Relaxed structures from a DFT study of one Cr atom on free-standing monolayer 1T-HfS2 with one S vacancy in the upper face

They can include metastable forms and reference structures, such as a clean host or a free molecule. Learned potentials proposed many of the starting structures, and made any amorphous part.

A slab (CrHf16S31, net moment 2 μB), relaxed in r2SCAN+rVV10:
48
Lattice="14.5334 0 0 -7.2667 12.5863 0 0 0 17" pbc="T T F"
S 7.264 8.173 6.802
S -5.352 11.563 6.774
S 5.349 11.56 6.77
S 0.001 2.113 6.934
S 3.684 2.115 6.996
S 10.841 2.117 6.988
S -1.841 5.22 7.035
S 1.839 5.219 7.038
S -3.638 8.348 6.987
S 3.635 8.347 6.987
S -0.001 8.381 7.005
S -1.782 11.573 7.008
S 1.777 11.573 7.006
S 7.263 2.103 7.106
S 5.455 5.197 7.085
S 9.072 5.197 7.083
Hf 7.267 10.392 7.831
Hf 1.844 1.046 8.27
Hf 12.684 1.048 8.258
Hf -3.617 10.47 8.344
Hf 3.614 10.471 8.34
Hf -0.002 4.177 8.446
Hf -1.816 7.32 8.446
Hf 1.813 7.32 8.447
Hf 5.447 7.325 8.445
Hf 9.083 7.325 8.444
Hf 5.453 1.032 8.517
Hf 9.076 1.033 8.514
Hf 3.632 4.185 8.516
Hf 10.898 4.185 8.512
Hf -0.001 10.474 8.458
Hf 7.265 4.178 8.574
S 5.6 9.596 9.686
S 8.929 9.593 9.684
S -3.753 12.54 9.829
S 3.752 12.542 9.824
S 1.772 3.031 9.856
S 12.756 3.029 9.85
S -3.644 6.314 9.925
S -0.002 6.27 9.884
S 3.641 6.316 9.927
S 7.265 6.343 9.917
S -1.864 9.447 9.852
S 1.863 9.448 9.851
S 5.428 3.121 9.973
S 9.103 3.12 9.97
S 0 12.547 9.955
Cr 7.231 11.85 10.23

A slab (CrHf16S31, net moment 2 μB), relaxed in r2SCAN+rVV10:
48
Lattice="14.5334 0 0 -7.2667 12.5863 0 0 0 17" pbc="T T F"
S -0.004 2.151 6.78
S -5.407 11.511 6.779
S 5.402 11.513 6.783
S 3.726 2.154 6.858
S 10.806 2.152 6.864
S -1.854 5.249 6.947
S 1.848 5.25 6.946
S 7.264 8.285 6.862
S -3.65 8.36 6.947
S -0.003 8.392 6.944
S 3.645 8.361 6.948
S -1.798 11.566 6.947
S 1.794 11.566 6.948
S 7.265 2.12 7.022
S 5.466 5.235 7.021
S 9.063 5.235 7.022
Hf 1.87 1.082 8.072
Hf 12.661 1.081 8.083
Hf 7.264 10.427 8.08
Hf -0.002 4.205 8.322
Hf -3.628 10.485 8.321
Hf 3.624 10.485 8.324
Hf 5.454 1.047 8.424
Hf 9.074 1.047 8.426
Hf 3.632 4.204 8.424
Hf 10.897 4.204 8.426
Hf -1.819 7.343 8.387
Hf 1.814 7.343 8.387
Hf 5.441 7.339 8.425
Hf 9.087 7.339 8.425
Hf -0.002 10.49 8.387
Hf 7.264 4.197 8.505
S 3.493 0.014 9.732
S 11.033 0.013 9.736
S 1.757 3.022 9.732
S 12.773 3.024 9.736
S 5.526 9.552 9.735
S 9.003 9.554 9.735
S -0.002 6.26 9.803
S -1.849 9.458 9.803
S 1.843 9.457 9.803
S 5.417 3.13 9.883
S 9.111 3.13 9.885
S -3.624 6.301 9.872
S 3.619 6.301 9.871
S 7.264 6.329 9.884
S -0.003 12.573 9.872
Cr 0.013 0.006 10.221

A slab (CrHf16S31), relaxed in r2SCAN+rVV10:
48
Lattice="14.5334 0 0 -7.2667 12.5863 0 0 0 17" pbc="T T F"
Cr 10.838 0.013 6.594
S 3.789 2.191 7.342
S 10.774 2.226 7.309
S 7.25 8.233 7.319
S 1.722 11.492 7.396
S 5.506 11.57 7.395
S -0.025 2.001 7.547
S 7.275 2.112 7.476
S -1.818 5.245 7.468
S 1.824 5.237 7.491
S 5.456 5.239 7.496
S 9.054 5.252 7.473
S -3.639 8.376 7.473
S -0.017 8.389 7.466
S 3.629 8.404 7.466
S -5.508 11.579 7.485
S -1.822 11.553 7.47
Hf 2.091 1.197 8.632
Hf 7.253 10.202 8.615
Hf 12.443 1.189 8.741
Hf 9.078 1.023 8.907
Hf -0.026 4.207 8.905
Hf 10.874 4.19 8.932
Hf -1.812 7.337 8.916
Hf 5.404 7.313 8.923
Hf 1.793 7.388 8.883
Hf -3.613 10.481 8.886
Hf 0.013 10.492 8.935
Hf 3.634 10.56 8.887
Hf 5.566 1.028 8.953
Hf 7.297 4.183 8.983
Hf 3.66 4.272 8.956
Hf 9.137 7.263 8.952
S 3.561 0.049 10.271
S 1.829 3.055 10.276
S 12.706 3.104 10.328
S 0.002 6.279 10.35
S 1.839 9.445 10.347
S 5.524 9.493 10.263
S 8.984 9.486 10.253
S 10.954 0.027 10.381
S 5.441 3.138 10.373
S 9.078 3.131 10.386
S -3.628 6.293 10.392
S 3.623 6.318 10.386
S 7.255 6.314 10.361
S -1.847 9.45 10.354
S 0.008 12.572 10.406

A slab (CrHf16S31), relaxed in r2SCAN+rVV10:
48
Lattice="14.5334 0 0 -7.2667 12.5863 0 0 0 17" pbc="T T F"
Cr -0.002 0.002 6.645
S 3.793 2.192 7.238
S 10.735 2.193 7.237
S 7.264 8.203 7.236
S -0.002 2.163 7.333
S -5.396 11.508 7.332
S 5.392 11.507 7.333
S 7.264 2.118 7.446
S 5.465 5.235 7.446
S 9.063 5.235 7.446
S -1.833 5.265 7.42
S 1.829 5.265 7.422
S -3.626 8.369 7.419
S -0.002 8.392 7.427
S 3.621 8.369 7.419
S -1.794 11.541 7.422
S 1.789 11.541 7.421
Hf 2.077 1.201 8.512
Hf 12.451 1.2 8.509
Hf 7.264 10.187 8.507
Hf -0.002 4.198 8.847
Hf -3.636 10.49 8.847
Hf 3.633 10.491 8.848
Hf 5.506 1.025 8.885
Hf 9.021 1.024 8.885
Hf 3.639 4.26 8.885
Hf 10.89 4.261 8.884
Hf -1.809 7.349 8.87
Hf 5.394 7.303 8.885
Hf 9.135 7.303 8.884
Hf 1.805 7.351 8.87
Hf -0.002 10.477 8.871
Hf 7.265 4.197 8.95
S 3.538 0.067 10.205
S 10.992 0.068 10.205
S 1.825 3.035 10.204
S 12.703 3.034 10.201
S 5.554 9.488 10.202
S 8.976 9.488 10.2
S 5.428 3.137 10.317
S 9.101 3.136 10.318
S -0.002 6.266 10.309
S 7.265 6.318 10.318
S -1.843 9.455 10.308
S 1.838 9.455 10.307
S 7.265 0 10.356
S -3.633 6.296 10.355
S 3.629 6.295 10.355

A slab (CrHf16S31), relaxed in r2SCAN+rVV10:
48
Lattice="14.5334 0 0 -7.2667 12.5863 0 0 0 17" pbc="T T F"
S -5.385 11.422 6.684
S 5.367 11.26 6.776
S 3.731 2.227 6.909
S 0.296 2.437 6.875
S 5.705 5.358 6.934
S -1.923 5.342 7.003
S 7.345 8.329 6.975
S -3.599 8.399 7.003
S 0.038 8.45 7.027
S 3.689 8.409 7.04
S -1.741 11.609 6.962
S 7.424 2.168 7.105
S 1.864 5.255 7.103
S 9.193 5.276 7.128
S 1.88 11.665 7.107
Cr 13.31 0.781 7.325
S 11.248 1.993 7.568
Hf 1.93 0.856 7.94
Hf 3.972 4.393 8.199
Hf 7.261 10.448 8.244
Hf -0.173 4.438 8.313
Hf 5.492 1.114 8.422
Hf -3.56 10.497 8.372
Hf 0.033 10.531 8.422
Hf 1.894 7.417 8.478
Hf 5.55 7.422 8.537
Hf 9.116 7.421 8.532
Hf -1.79 7.506 8.504
Hf 3.658 10.479 8.489
Hf 7.421 4.26 8.611
Hf 9.021 1.052 8.657
Hf 10.89 4.388 8.695
S -0.06 0.224 9.393
S 3.513 0.139 9.695
Hf 12.303 1.364 9.714
S 3.701 6.26 9.847
S -5.45 9.6 9.818
S 5.397 3.218 9.859
S 0.064 6.366 9.871
S 1.817 9.454 9.921
S -1.821 9.564 9.937
S 5.56 9.561 9.892
S 7.182 0.03 9.961
S 7.331 6.384 10.012
S -3.581 6.464 10.024
S 9.188 3.16 10.104
S -1.597 3.617 10.27
S 3.347 12.359 10.316

A slab (CrHf16S31), relaxed in r2SCAN+rVV10:
48
Lattice="14.5334 0 0 -7.2667 12.5863 0 0 0 17" pbc="T T F"
S 7.258 2.148 6.606
S 5.432 5.286 6.647
S 9.102 5.268 6.644
S -3.655 8.437 6.593
S -0.009 8.427 6.628
S 3.654 8.442 6.613
S -5.459 11.643 6.621
S -1.832 11.572 6.614
S 1.834 11.585 6.639
S 3.599 2.114 6.667
S 10.984 2.082 6.746
S -1.745 5.252 6.727
S 1.725 5.257 6.721
S 7.255 8.459 6.651
S 5.453 11.675 6.735
Hf 8.982 1.103 8.048
Hf -1.898 7.479 8.046
Hf 1.864 7.451 8.044
Hf -0.033 10.555 8.019
Hf 5.453 1.071 8.067
Hf 3.65 4.225 8.09
Hf 7.253 4.242 8.082
Hf 10.877 4.255 8.114
Hf 5.494 7.389 8.116
Hf 9.073 7.398 8.063
Hf -3.657 10.517 8.093
Hf 3.625 10.481 8.076
Hf 7.32 10.569 8.109
Hf 2.072 0.931 8.255
Hf 12.469 0.942 8.383
Hf -0.015 4.554 8.365
S 1.74 3.123 9.449
S 7.282 0.025 9.529
S -1.756 3.164 9.514
S 5.444 3.194 9.53
S 9.067 3.182 9.527
S -3.624 6.343 9.53
S 3.617 6.342 9.507
S 7.267 6.324 9.532
S -1.814 9.499 9.525
S 1.804 9.488 9.505
S 5.458 9.489 9.532
S -0.003 0.112 9.6
S 9.085 9.382 9.602
S 3.802 0.002 9.692
S -0.002 6.52 9.657
S 3.5 12.54 9.68
Cr -5.413 11.537 10.407

A slab (CrHf16S31), relaxed in r2SCAN+rVV10:
48
Lattice="14.5334 0 0 -7.2667 12.5863 0 0 0 17" pbc="T T F"
S 7.36 8.005 6.685
S 5.192 11.939 6.732
S 3.714 8.464 6.896
S 5.422 5.162 7.038
S -0.008 8.468 6.989
S 1.736 11.644 6.977
S 7.198 2.132 7.063
S 10.91 2.166 7.13
S 1.767 5.21 7.14
S 9.111 5.229 7.081
S -3.644 8.522 7.11
S -1.715 5.262 7.155
S -1.916 11.592 7.182
S 3.494 2.039 7.303
Hf 6.827 10.263 7.285
S -5.633 11.57 7.606
Hf 5.456 7.266 8.343
Hf 3.503 10.552 8.306
Hf 1.879 7.484 8.39
Hf 8.995 1.129 8.497
Hf 10.912 4.276 8.523
Hf 9.143 7.336 8.516
Hf -1.796 7.445 8.465
Hf -0.012 10.532 8.469
Hf 5.52 1.093 8.626
Hf 3.638 4.24 8.576
Hf 7.286 4.221 8.578
Hf 12.46 0.997 8.689
Hf 0.038 4.563 8.8
Hf -3.562 10.439 8.758
Hf 2.082 1.025 9.057
S 5.756 9.664 9.433
Cr 7.837 10.841 9.675
S -1.762 3.168 9.898
S 3.691 6.439 9.894
S 7.227 6.387 9.894
S 1.884 9.526 9.873
S 7.316 0.01 9.997
S 5.465 3.224 10.037
S 9.091 3.185 9.974
S -3.581 6.325 9.962
S -1.683 9.453 10.027
S 3.536 12.519 9.998
S -0.104 0.401 10.123
S 1.794 3.27 10.089
S 0.069 6.546 10.067
S -5.208 9.204 10.23
S -3.461 12.562 10.315

A slab (CrHf16S31), relaxed in r2SCAN+rVV10:
48
Lattice="14.5334 0 0 -7.2667 12.5863 0 0 0 17" pbc="T T F"
S 7.264 8.421 6.434
S -1.822 11.626 6.446
S 1.818 11.626 6.446
S 7.264 2.189 6.47
S 5.429 5.279 6.506
S 9.1 5.279 6.506
S -0.002 8.445 6.463
S -3.652 8.451 6.45
S 3.648 8.451 6.45
S -5.426 11.729 6.505
S 5.422 11.728 6.505
S 3.571 2.134 6.574
S 10.958 2.134 6.574
S -1.741 5.259 6.592
S 1.736 5.259 6.592
Hf 7.265 10.543 7.714
Hf 5.524 1.121 7.915
Hf 9.005 1.122 7.915
Hf 5.451 7.373 7.93
Hf 9.078 7.373 7.93
Hf -1.863 7.477 7.905
Hf 1.859 7.477 7.905
Hf -3.576 10.515 7.879
Hf 3.572 10.515 7.879
Hf -0.002 10.561 7.868
Hf 3.647 4.27 7.99
Hf 7.264 4.27 7.982
Hf 10.882 4.27 7.99
Hf 2.09 0.981 8.193
Hf 12.439 0.981 8.193
Hf -0.002 4.567 8.23
S 7.264 0.049 9.383
S -0.002 0.095 9.364
S -1.751 3.158 9.377
S 1.746 3.158 9.377
S 5.456 3.198 9.414
S 9.072 3.198 9.414
S -3.635 6.383 9.396
S 3.631 6.383 9.396
S 7.264 6.385 9.385
S -5.448 9.518 9.36
S -1.807 9.524 9.364
S 1.802 9.524 9.365
S 5.443 9.517 9.36
S -0.002 6.54 9.518
S -3.502 12.556 9.508
S 3.497 12.556 9.508
Cr 7.264 10.55 10.566

A slab (CrHf16S31, net moment 2 μB), relaxed in r2SCAN+rVV10:
48
Lattice="14.5334 0 0 -7.2667 12.5863 0 0 0 17" pbc="T T F"
Cr -0.002 0.867 6.756
S -0.002 8.415 7.038
S 7.264 2.137 7.137
S -1.785 5.176 7.145
S 1.78 5.176 7.145
S -3.67 8.437 7.076
S 3.665 8.437 7.076
S -1.851 11.599 7.097
S 1.846 11.599 7.097
S 5.441 5.258 7.152
S 9.088 5.258 7.152
S 7.264 8.479 7.161
S -5.503 11.703 7.222
S 5.499 11.703 7.222
S 3.512 2.086 7.275
S 11.017 2.086 7.275
Hf -1.837 7.385 8.475
Hf 1.833 7.385 8.475
Hf -0.002 10.511 8.465
Hf 5.461 1.073 8.578
Hf 9.068 1.073 8.578
Hf 3.651 4.229 8.605
Hf 7.264 4.227 8.607
Hf 10.878 4.229 8.605
Hf 5.45 7.378 8.568
Hf 9.079 7.378 8.568
Hf -3.626 10.517 8.562
Hf 3.622 10.517 8.562
Hf -0.002 4.285 8.684
Hf 7.264 10.515 8.673
Hf 1.882 1.069 8.966
Hf 12.647 1.069 8.966
S -1.794 9.44 9.934
S 1.789 9.44 9.934
S 5.453 3.163 10.037
S 9.076 3.163 10.037
S 7.264 6.333 10.018
S -3.608 6.353 9.981
S -0.002 6.359 9.973
S 3.603 6.353 9.981
S -5.418 9.452 10.027
S 5.414 9.452 10.027
S -0.002 12.572 9.978
S -1.812 3.241 10.13
S 1.807 3.241 10.13
S -3.533 12.527 10.136
S 3.529 12.527 10.136
S 7.264 12.537 10.245

A slab (CrHf16S31, net moment 2 μB), relaxed in r2SCAN+rVV10:
48
Lattice="14.5334 0 0 -7.2667 12.5863 0 0 0 17" pbc="T T F"
S -0.009 2.175 6.758
S 3.727 2.184 6.856
S 10.79 2.184 6.856
S -5.463 11.469 6.866
S 5.446 11.469 6.865
S 7.258 2.141 7.018
S -1.858 5.26 6.972
S 1.842 5.259 6.972
S -3.669 8.358 7.017
S -0.008 8.377 6.978
S 3.652 8.358 7.017
S 7.258 8.354 7.021
S -1.82 11.548 6.959
S 1.802 11.548 6.959
S 5.467 5.273 7.062
S 9.049 5.273 7.062
Hf 1.877 1.056 8.031
Hf 12.64 1.056 8.031
Hf -0.008 4.201 8.325
Hf 7.258 10.429 8.313
Hf 5.455 1.051 8.415
Hf 9.062 1.051 8.415
Hf 3.636 4.196 8.432
Hf 10.881 4.196 8.432
Hf -1.824 7.337 8.432
Hf 1.807 7.337 8.432
Hf -3.623 10.484 8.39
Hf -0.008 10.486 8.39
Hf 3.606 10.484 8.39
Hf 7.258 4.2 8.531
Hf 5.423 7.33 8.523
Hf 9.093 7.33 8.522
S 3.507 0.041 9.722
S 11.009 0.041 9.721
S 1.759 3.011 9.774
S 12.758 3.011 9.774
S -0.008 6.234 9.837
S -1.833 9.456 9.845
S 1.816 9.456 9.845
S 5.411 3.114 9.896
S 9.106 3.114 9.896
S -3.609 6.275 9.923
S 3.592 6.275 9.923
S -5.493 9.537 9.852
S 5.476 9.537 9.852
S -0.008 12.576 9.86
S 7.258 6.297 9.956
Cr -0.009 1.26 10.242

A slab (CrHf16S31), relaxed in r2SCAN+rVV10:
48
Lattice="14.5334 0 0 -7.2667 12.5863 0 0 0 17" pbc="T T F"
Cr 14.519 0.022 6.736
S -0.015 2.236 7.202
S -5.363 11.502 7.2
S 5.334 11.502 7.201
S 3.706 2.17 7.253
S 10.797 2.171 7.253
S 7.252 8.313 7.253
S 7.252 2.134 7.392
S -1.856 5.289 7.359
S 1.826 5.289 7.359
S 5.446 5.26 7.392
S 9.057 5.26 7.392
S -3.641 8.381 7.358
S -0.015 8.413 7.379
S 3.611 8.382 7.358
S -1.8 11.57 7.359
S 1.77 11.57 7.359
Hf 1.933 1.147 8.534
Hf 12.57 1.148 8.534
Hf 7.252 10.361 8.534
Hf 5.458 1.046 8.818
Hf 9.045 1.045 8.819
Hf -0.015 4.195 8.758
Hf 3.608 4.251 8.818
Hf 10.896 4.252 8.818
Hf -1.82 7.371 8.821
Hf 1.79 7.371 8.821
Hf 5.401 7.357 8.817
Hf 9.102 7.358 8.818
Hf -3.667 10.522 8.756
Hf -0.015 10.498 8.822
Hf 3.637 10.522 8.757
Hf 7.253 4.217 8.875
S 3.523 0.065 10.166
S 10.981 0.065 10.166
S 1.791 3.065 10.166
S 12.713 3.065 10.166
S -0.014 6.282 10.238
S -1.861 9.479 10.238
S 1.831 9.478 10.238
S 5.52 9.524 10.166
S 8.984 9.524 10.166
S 7.252 0.023 10.264
S 5.413 3.156 10.255
S 9.09 3.157 10.256
S 3.62 6.315 10.263
S 7.252 6.341 10.254
S 10.884 6.316 10.264

A slab (CrHf16S31), relaxed in r2SCAN+rVV10:
48
Lattice="14.5334 0 0 -7.2667 12.5863 0 0 0 17" pbc="T T F"
Cr -1.821 3.17 6.595
S 5.662 5.349 7.342
S -1.885 5.384 7.307
S -5.409 11.393 7.319
S 0.113 2.145 7.401
S 10.864 2.063 7.397
S 7.319 2.123 7.47
S 3.632 2.151 7.486
S 1.849 5.159 7.55
S 9.149 5.269 7.472
S -3.605 8.411 7.47
S 0.059 8.403 7.468
S 3.698 8.394 7.492
S 7.33 8.397 7.494
S -1.764 11.534 7.473
S 1.858 11.546 7.467
S 5.504 11.562 7.467
Hf 1.863 0.774 8.617
Hf 3.965 4.355 8.634
Hf -0.217 4.351 8.745
Hf 5.527 1.052 8.886
Hf 9.152 1.061 8.936
Hf 12.774 1.127 8.889
Hf 10.951 4.182 8.905
Hf -1.784 7.349 8.931
Hf 1.848 7.364 8.909
Hf 0.062 10.493 8.918
Hf 3.667 10.543 8.884
Hf 7.28 10.47 8.924
Hf 7.44 4.185 8.952
Hf 9.173 7.339 8.979
Hf 5.536 7.429 8.955
Hf -3.522 10.42 8.951
S 10.98 0.016 10.348
S 0.132 0.064 10.265
S 3.592 0.057 10.254
S 5.436 3.207 10.272
S 3.704 6.213 10.278
S 0.045 6.265 10.332
S 7.293 0.021 10.355
S 9.149 3.144 10.405
S -1.708 3.185 10.377
S -3.581 6.29 10.384
S 7.317 6.296 10.371
S 1.877 9.437 10.352
S -5.403 9.47 10.36
S -1.754 9.451 10.392
S 5.499 9.475 10.387

A slab (CrHf16S31, net moment 2 μB), relaxed in r2SCAN+rVV10:
48
Lattice="14.5334 0 0 -7.2667 12.5863 0 0 0 17" pbc="T T F"
S -3.623 8.445 6.434
S 3.669 8.446 6.432
S 7.292 8.413 6.447
S 7.291 2.167 6.454
S 5.458 5.272 6.502
S 9.125 5.272 6.507
S 0.024 8.444 6.486
S -1.787 11.615 6.469
S 1.837 11.615 6.465
S -5.398 11.717 6.509
S 5.447 11.716 6.515
S 3.611 2.124 6.594
S 10.973 2.123 6.594
S -1.72 5.258 6.59
S 1.771 5.256 6.594
Hf 7.294 10.538 7.713
Hf 5.554 1.119 7.932
Hf 9.033 1.12 7.934
Hf 5.475 7.368 7.928
Hf 9.111 7.367 7.929
Hf -1.836 7.473 7.915
Hf 1.886 7.471 7.909
Hf -3.547 10.503 7.888
Hf 3.6 10.504 7.887
Hf 0.027 10.554 7.887
Hf 3.674 4.26 7.979
Hf 7.294 4.255 7.982
Hf 10.915 4.259 7.979
Hf 2.126 0.96 8.202
Hf 12.458 0.962 8.203
Hf 0.023 4.569 8.222
S 0.024 0.097 9.35
S 7.293 0.038 9.382
S -1.724 3.154 9.368
S 1.775 3.154 9.367
S 5.483 3.203 9.414
S 9.104 3.205 9.419
S -3.611 6.374 9.383
S 3.663 6.376 9.381
S 7.293 6.383 9.391
S -5.425 9.503 9.362
S -1.779 9.52 9.376
S 1.833 9.518 9.371
S 5.478 9.504 9.364
S 0.027 6.53 9.536
S -3.473 12.555 9.542
S 3.527 12.554 9.543
Cr 7.295 10.552 10.568
